Relaxed crystal structures

Sr2YNiPO3 (P4/nmm), relaxed in r2SCAN:
{"group": "P4/nmm", "origin": 2, "cell": {"a": 4.222, "c": 15.26}, "sites": [["Sr", "2c", 0.25, 0.25, 0.1697], ["Sr", "2c", 0.25, 0.25, 0.4122], ["Ni", "2a", 0.75, 0.25, 0], ["Y", "2c", 0.25, 0.25, 0.7064], ["P", "2c", 0.25, 0.25, 0.9406], ["O", "2c", 0.25, 0.25, 0.5649], ["O", "4f", 0.75, 0.25, 0.267]]}

Ba2YNiPO3 (P4/nmm), relaxed in r2SCAN:
{"group": "P4/nmm", "origin": 2, "cell": {"a": 4.283, "c": 16.226}, "sites": [["Ba", "2c", 0.25, 0.25, 0.1695], ["Ba", "2c", 0.25, 0.25, 0.4123], ["Ni", "2a", 0.75, 0.25, 0], ["Y", "2c", 0.25, 0.25, 0.7016], ["P", "2c", 0.25, 0.25, 0.9458], ["O", "2c", 0.25, 0.25, 0.5683], ["O", "4f", 0.75, 0.25, 0.2735]]}

Sr2CuInO3S (P4/nmm), relaxed in PBEsol:
{"group": "P4/nmm", "origin": 2, "cell": {"a": 4.075, "c": 15.329}, "sites": [["Sr", "2c", 0.25, 0.25, 0.1746], ["Sr", "2c", 0.25, 0.25, 0.4125], ["Cu", "2a", 0.75, 0.25, 0], ["In", "2c", 0.25, 0.25, 0.701], ["O", "2c", 0.25, 0.25, 0.5646], ["O", "4f", 0.75, 0.25, 0.2737], ["S", "2c", 0.25, 0.25, 0.9168]]}
